Relaxed surfaces of ZrGe2 (Cmcm)

Miller indices refer to the conventional cell with roughly a = 3.8 Å, b = 15.0 Å, c = 3.8 Å. A slab's termination, or an adsorbate's site, needn't be the most stable one. Unless it was free, the lattice is the bulk crystal's, which may come from another functional.

A (021) slab with O added as an adsorbate (24 Ge, 1 O and 12 Zr atoms), relaxed in r2SCAN with the first 18 atoms held:
37
Lattice="7.6291 0 0 1.9073 8.4994 0 0 0 24.2244" pbc="T T F"
Ge 3.815 6.018 6.299
Ge 7.629 6.018 6.299
Ge 3.815 2.104 6.546
Ge 7.629 2.104 6.546
Zr 1.907 7.849 7.397
Zr 5.722 7.849 7.397
Zr 1.907 4.24 7.605
Zr 5.722 4.24 7.605
Ge 1.907 1.388 8.149
Ge 5.722 1.388 8.149
Ge 3.815 6.275 8.739
Ge 7.629 6.275 8.739
Ge 3.815 3.893 9.588
Ge 7.629 3.893 9.588
Ge 3.815 0.472 10.034
Ge 7.629 0.472 10.034
Zr 1.907 6.194 10.741
Zr 5.722 6.194 10.741
Zr 1.9 2.448 10.992
Zr 5.723 2.449 10.993
Ge 3.809 8.171 11.719
Ge 7.628 8.175 11.713
Ge 3.808 4.744 12.129
Ge 7.634 4.691 12.081
Ge 7.627 2.279 13.017
Ge 3.81 2.422 13.038
Ge 5.715 7.184 13.484
Ge 1.913 7.255 13.615
Zr 1.84 4.42 14.072
Zr 5.785 4.388 14.064
Zr 2.086 0.776 14.443
Zr 5.537 0.771 14.457
Ge 7.607 6.49 15.136
Ge 3.844 6.473 15.154
Ge 7.629 2.549 15.444
Ge 3.811 3.001 15.629
O 3.807 1.071 15.679

A (021) slab with O added as an adsorbate (24 Ge, 1 O and 12 Zr atoms), relaxed in r2SCAN with the first 18 atoms held:
37
Lattice="7.6291 0 0 1.9073 8.4994 0 0 0 24.2244" pbc="T T F"
Ge 3.815 6.018 6.299
Ge 7.629 6.018 6.299
Ge 3.815 2.104 6.546
Ge 7.629 2.104 6.546
Zr 1.907 7.849 7.397
Zr 5.722 7.849 7.397
Zr 1.907 4.24 7.605
Zr 5.722 4.24 7.605
Ge 1.907 1.388 8.149
Ge 5.722 1.388 8.149
Ge 3.815 6.275 8.739
Ge 7.629 6.275 8.739
Ge 3.815 3.893 9.588
Ge 7.629 3.893 9.588
Ge 3.815 0.472 10.034
Ge 7.629 0.472 10.034
Zr 1.907 6.194 10.741
Zr 5.722 6.194 10.741
Zr 1.907 2.44 10.999
Zr 5.719 2.441 11.019
Ge 3.814 8.171 11.688
Ge 7.625 8.16 11.686
Ge 3.817 4.695 12.108
Ge 7.629 4.696 12.101
Ge 3.791 2.341 13.023
Ge 7.648 2.32 13.012
Ge 1.881 7.236 13.487
Ge 5.744 7.248 13.49
Zr 1.876 4.364 14.127
Zr 5.749 4.4 14.085
Zr 5.723 0.784 14.323
Zr 1.904 0.661 14.568
Ge 3.811 6.314 15.079
Ge 7.627 6.532 15.16
Ge 7.606 2.632 15.445
Ge 3.842 2.596 15.457
O 3.813 7.859 16.039

A (021) slab (24 Ge and 12 Zr atoms), relaxed in r2SCAN with the first 18 atoms held:
36
Lattice="7.6291 0 0 1.9073 8.4994 0 0 0 24.2244" pbc="T T F"
Ge 3.815 6.018 6.299
Ge 7.629 6.018 6.299
Ge 3.815 2.104 6.546
Ge 7.629 2.104 6.546
Zr 1.907 7.849 7.397
Zr 5.722 7.849 7.397
Zr 1.907 4.24 7.605
Zr 5.722 4.24 7.605
Ge 1.907 1.388 8.149
Ge 5.722 1.388 8.149
Ge 3.815 6.275 8.739
Ge 7.629 6.275 8.739
Ge 3.815 3.893 9.588
Ge 7.629 3.893 9.588
Ge 3.815 0.472 10.034
Ge 7.629 0.472 10.034
Zr 1.907 6.194 10.741
Zr 5.722 6.194 10.741
Zr 1.905 2.442 10.988
Zr 5.719 2.441 10.988
Ge 3.813 8.164 11.694
Ge 7.627 8.164 11.694
Ge 3.813 4.743 12.138
Ge 7.628 4.743 12.138
Ge 3.811 2.363 12.99
Ge 7.625 2.364 12.989
Ge 1.903 7.25 13.582
Ge 5.716 7.253 13.576
Zr 1.905 4.399 14.118
Zr 5.717 4.401 14.12
Zr 1.902 0.792 14.33
Zr 5.718 0.792 14.33
Ge 3.816 6.543 15.185
Ge 7.623 6.541 15.181
Ge 3.815 2.618 15.43
Ge 7.629 2.623 15.429
